Relaxed surfaces of CuZr6Bi6S19Cl5 (P21/m)

Miller indices refer to the conventional cell with roughly a = 13.0 Å, b = 11.4 Å, c = 12.2 Å, beta = 89.7°. A slab's termination, or an adsorbate's site, needn't be the most stable one. Unless it was free, the lattice is the bulk crystal's, which may come from another functional.

A (110) slab (24 Bi, 20 Cl, 4 Cu, 76 S and 24 Zr atoms), relaxed in r2SCAN+rVV10 with the first 92 atoms held:
148
Lattice="12.1739 0 0 0.182 17.1918 0 0 0 34.8808" pbc="T T F"
Cu 8.135 9.043 12.201
Bi 8.012 3.358 12.33
S 9.314 14.864 12.3
Bi 1.884 0.933 12.631
S 3.127 6.599 12.607
S 0.528 4.098 12.918
Cl 12.185 12.789 12.944
Zr 5.015 15.792 13.102
S 9.962 1.529 13.16
S 2.576 10.156 13.187
Zr 7.705 13.084 13.245
S 12.009 7.587 13.429
Cl 0.535 16.087 13.403
S 9.411 5.086 13.74
Bi 10.654 10.752 13.716
Bi 4.526 8.327 14.017
S 3.406 14.012 14.046
Cu 4.403 2.641 14.146
S 5.986 11.448 14.333
S 6.567 3.012 14.475
Zr 1.521 5.99 14.542
S 8.635 8.89 14.498
S 3.903 0.379 14.573
Zr 10.931 3.197 14.639
Cl 6.07 6.28 14.847
S 6.717 14.898 14.86
Bi 8.012 0.924 15.075
S 9.295 12.423 15.197
S 3.122 4.067 15.41
Bi 2.209 15.745 15.622
S 0.528 1.596 15.739
Cl 12.185 10.229 15.831
Zr 5.001 13.273 15.951
S 10.244 16.174 16.034
S 2.476 7.607 16.06
Zr 7.705 10.563 16.087
S 11.983 5.036 16.269
Cl 0.631 13.626 16.264
Bi 10.511 8.067 16.436
S 9.411 2.531 16.622
S 3.406 11.471 16.913
Bi 4.298 5.844 16.985
Cl 6.468 0.345 17.207
S 6.003 8.925 17.186
Zr 1.521 3.435 17.423
S 8.66 6.31 17.398
Zr 11.016 0.683 17.458
S 4.06 15 17.483
Cl 6.07 3.773 17.674
S 6.717 12.385 17.695
Bi 8.422 15.466 17.896
S 9.314 9.839 17.968
S 3.127 1.588 18.259
Bi 2.209 13.243 18.445
Cl 12.088 7.684 18.617
S 0.737 16.274 18.612
S 2.476 5.136 18.847
Zr 5.015 10.747 18.793
S 10.244 13.703 18.821
Zr 7.719 8.037 18.93
S 12.009 2.522 19.142
Cl 0.535 11.081 19.05
Bi 10.511 5.565 19.258
S 9.415 0.051 19.471
S 3.425 8.887 19.684
Bi 4.526 3.194 19.806
S 6.003 6.412 20.02
Cl 6.65 15.03 20.033
Zr 1.607 0.921 20.242
S 8.635 3.74 20.308
Zr 11.198 15.32 20.339
S 5.971 1.106 20.406
S 4.085 12.42 20.382
S 6.734 9.862 20.547
Cu 8.135 1.477 20.735
S 9.314 7.298 20.834
Bi 8.194 12.983 20.864
S 3.309 16.224 21.141
Bi 2.066 10.558 21.165
Cl 12.185 5.223 21.478
S 0.71 13.723 21.452
Zr 5.015 8.226 21.636
S 2.576 2.589 21.721
S 10.144 11.154 21.694
Zr 7.705 5.518 21.779
Cl 0.535 8.521 21.937
S 12.009 0.02 21.963
Bi 10.654 3.186 22.25
S 9.593 14.711 22.273
Bi 4.526 0.761 22.551
S 3.406 6.446 22.58
Cu 4.585 12.267 22.68
S 9.808 7.612 7.578
S 9.235 14.532 8.697
S 6.16 16.975 8.753
Bi 11.022 16.628 8.86
Cl 6.367 10.787 8.958
Bi 8.333 6.208 9.271
Zr 11.071 8.262 9.515
S 3.137 8.979 9.686
S 9.908 4.337 10.084
S 0.539 6.615 10.094
Cl 0.361 14.935 10.149
S 9.141 0.558 10.178
Cl 0.509 1.208 10.165
Zr 7.754 15.776 10.274
Zr 4.797 0.875 10.563
S 11.992 10.176 10.62
Bi 4.686 10.597 10.85
Bi 10.491 13.131 10.802
Cl 6.371 5.142 11.159
S 9.402 7.588 11.186
S 3.381 16.342 11.185
S 6.092 14.066 11.455
Zr 1.73 8.572 11.639
S 8.626 11.313 11.748
S 3.835 2.743 11.754
S 6.005 8.611 11.804
Zr 11.122 5.649 11.877
S 6.535 0.262 12.142
S 6.002 3.857 22.739
Zr 1.598 15.661 23.004
S 8.703 1.375 23.127
S 4.094 9.997 23.133
S 6.715 12.699 23.077
Zr 10.99 12.738 23.242
S 6.628 7.244 23.426
S 9.339 4.968 23.696
S 3.318 13.722 23.694
Cl 6.349 16.168 23.722
Bi 8.034 10.713 24.031
Bi 2.229 8.179 24.079
Zr 7.741 3.243 24.318
S 0.728 11.134 24.261
Zr 4.966 5.534 24.607
Cl 12.029 2.91 24.716
S 3.397 3.56 24.703
Cl 0.185 6.375 24.732
S 12.181 14.695 24.786
S 2.812 16.973 24.797
S 9.583 12.331 25.195
Zr 1.649 13.048 25.366
Bi 4.387 15.102 25.61
Cl 6.353 10.523 25.923
Bi 1.698 4.682 26.021
S 6.56 4.335 26.128
S 3.484 6.778 26.183
S 2.912 13.698 27.302

A (110) slab (36 Bi, 30 Cl, 6 Cu, 114 S and 36 Zr atoms), relaxed in r2SCAN+rVV10 with the first 88 atoms held:
222
Lattice="12.1739 0 0 0.182 17.1918 0 0 0 43.4148" pbc="T T F"
S 9.411 2.531 16.622
S 3.406 11.471 16.913
Bi 4.298 5.844 16.985
Cl 6.468 0.345 17.207
S 6.003 8.925 17.186
Zr 1.521 3.435 17.423
S 8.66 6.31 17.398
Zr 11.016 0.683 17.458
S 4.06 15 17.483
Cl 6.07 3.773 17.674
S 6.717 12.385 17.695
Bi 8.422 15.466 17.896
S 9.314 9.839 17.968
S 3.127 1.588 18.259
Bi 2.209 13.243 18.445
Cl 12.088 7.684 18.617
S 0.737 16.274 18.612
S 2.476 5.136 18.847
Zr 5.015 10.747 18.793
S 10.244 13.703 18.821
Zr 7.719 8.037 18.93
S 12.009 2.522 19.142
Cl 0.535 11.081 19.05
Bi 10.511 5.565 19.258
S 9.415 0.051 19.471
S 3.425 8.887 19.684
Bi 4.526 3.194 19.806
S 6.003 6.412 20.02
Cl 6.65 15.03 20.033
Zr 1.607 0.921 20.242
S 8.635 3.74 20.308
Zr 11.198 15.32 20.339
S 5.971 1.106 20.406
S 4.085 12.42 20.382
S 6.734 9.862 20.547
Cu 8.135 1.477 20.735
S 9.314 7.298 20.834
Bi 8.194 12.983 20.864
S 3.309 16.224 21.141
Bi 2.066 10.558 21.165
Cl 12.185 5.223 21.478
S 0.71 13.723 21.452
Zr 5.015 8.226 21.636
S 2.576 2.589 21.721
S 10.144 11.154 21.694
Zr 7.705 5.518 21.779
Cl 0.535 8.521 21.937
S 12.009 0.02 21.963
Bi 10.654 3.186 22.25
S 9.593 14.711 22.273
Bi 4.526 0.761 22.551
S 3.406 6.446 22.58
Cu 4.585 12.267 22.68
S 5.986 3.882 22.867
S 8.635 1.324 23.032
S 6.749 12.637 23.009
S 4.085 10.004 23.107
Zr 1.703 15.615 23.076
Zr 11.113 12.823 23.173
S 6.717 7.332 23.394
Cl 6.252 15.905 23.381
Bi 8.194 10.549 23.609
S 9.295 4.856 23.731
S 3.304 13.693 23.944
Bi 2.209 8.179 24.156
S 0.71 11.222 24.273
Cl 12.185 2.663 24.365
Zr 5.001 5.707 24.485
S 2.476 0.041 24.594
Zr 7.705 2.997 24.621
S 10.244 8.607 24.568
Cl 0.631 6.06 24.798
S 12.165 14.661 24.803
Bi 10.511 0.501 24.97
S 9.593 12.156 25.156
S 3.406 3.904 25.447
Bi 4.48 15.469 25.519
S 6.003 1.359 25.72
Cl 6.65 9.97 25.741
S 8.842 15.935 25.932
S 4.06 7.434 26.017
Zr 11.198 10.308 25.992
Zr 1.703 13.061 25.957
S 6.717 4.819 26.229
Cl 6.252 13.399 26.208
Bi 8.422 7.9 26.43
S 9.314 2.273 26.502
S 3.309 11.213 26.793
S 9.829 7.557 7.543
S 9.165 14.428 8.687
Bi 10.906 16.447 8.705
Cl 6.859 9.184 8.753
S 6.23 16.951 8.827
Bi 8.15 6.523 9.274
Zr 11.082 8.187 9.487
S 3.257 8.379 9.487
Cl 0.637 1.26 9.864
S 0.533 6.513 10.04
S 9.772 4.475 10.051
Cl 0.337 14.964 10.093
S 9.278 0.461 10.227
Zr 7.821 15.744 10.349
Bi 4.9 10.012 10.439
S 12.163 10.102 10.449
Zr 4.885 0.758 10.671
Bi 10.546 13.059 10.84
Cl 6.274 4.991 11.056
S 9.435 7.67 11.22
S 3.409 16.275 11.177
S 6.074 14.026 11.447
Zr 1.808 8.434 11.461
S 3.769 2.752 11.582
S 8.591 11.311 11.64
Zr 11.084 5.559 11.827
S 6.113 8.361 11.925
Bi 1.804 1.074 12.233
S 6.589 0.128 12.252
Bi 8.022 3.392 12.261
Cu 8.125 9.177 12.346
S 9.364 14.793 12.34
S 3.178 6.566 12.637
S 2.924 10.278 12.577
S 0.536 4.01 12.909
Cl 12.232 12.699 12.881
S 9.967 1.532 13.212
Zr 7.654 13.051 13.178
Zr 4.969 15.609 13.247
S 12.062 7.523 13.335
Cl 0.51 16.083 13.43
S 9.405 5.075 13.712
Bi 10.654 10.597 13.695
Cu 4.371 2.632 13.857
Bi 4.444 8.425 13.969
S 3.349 13.921 14.093
S 5.994 11.423 14.347
S 3.782 0.364 14.423
S 6.512 3.055 14.382
Zr 1.547 5.988 14.517
S 8.65 8.843 14.556
Zr 10.943 3.18 14.674
Cl 6.028 6.367 14.822
S 6.73 14.843 14.882
Bi 7.964 0.987 15.074
S 9.323 12.357 15.111
S 3.137 4.047 15.39
Bi 2.131 15.812 15.522
Cl 12.231 10.216 15.732
S 0.53 1.59 15.754
S 2.469 7.626 16.037
Zr 4.978 13.26 16.021
S 10.212 16.196 16.026
Zr 7.704 10.596 16.079
S 11.99 5.044 16.271
Cl 0.611 13.617 16.293
Bi 10.526 8.031 16.469
Bi 2.194 5.712 26.946
Cl 12.109 0.126 27.122
S 0.73 8.699 27.144
Zr 5.016 3.147 27.336
Zr 7.741 0.484 27.394
S 10.251 6.118 27.377
S 2.69 14.739 27.389
Cl 0.489 3.528 27.683
S 12.19 12.153 27.661
Bi 10.771 15.124 27.893
S 9.583 9.696 28.025
S 3.396 1.387 28.303
Bi 4.756 12.756 28.341
S 6.172 16.093 28.533
Cl 6.692 7.376 28.593
Zr 1.777 10.564 28.741
S 4.07 4.901 28.859
Zr 11.173 7.756 28.897
S 6.207 10.689 29.033
S 8.938 13.38 28.992
S 6.726 2.32 29.068
S 9.553 17.015 29.322
Bi 8.276 5.319 29.445
Cu 8.349 11.112 29.558
Bi 2.066 3.147 29.719
S 3.314 8.668 29.702
Cl 0.218 14.852 29.985
S 0.658 6.221 30.08
Zr 5.066 0.693 30.237
S 2.753 12.212 30.203
Zr 7.933 15.326 30.168
Cl 0.488 1.045 30.534
S 12.184 9.734 30.506
S 9.796 3.466 30.837
S 9.542 7.178 30.778
Cu 4.595 4.566 31.069
S 3.537 16.142 31.075
Bi 4.698 10.351 31.154
Bi 10.916 12.67 31.182
S 6.131 13.615 31.163
S 6.607 5.382 31.49
Zr 1.636 8.184 31.588
S 4.129 2.432 31.774
S 8.95 10.991 31.833
Zr 10.912 5.31 31.954
S 6.828 16.91 31.968
S 3.285 6.073 32.195
S 9.493 14.661 32.238
Cl 6.445 8.753 32.359
Bi 2.174 0.685 32.575
Zr 7.835 12.985 32.744
S 0.557 3.642 32.966
Bi 7.82 3.731 32.976
Zr 5.08 15.192 33.066
S 3.442 13.283 33.187
Cl 0.391 15.972 33.322
S 12.187 7.23 33.375
S 2.948 9.268 33.364
Cl 12.083 12.484 33.551
S 9.463 5.365 33.928
Zr 1.638 5.556 33.928
Bi 4.57 7.22 34.14
S 6.672 13.984 34.588
Cl 5.861 4.559 34.662
Bi 1.996 14.489 34.709
S 3.737 16.508 34.728
S 2.891 6.186 35.871
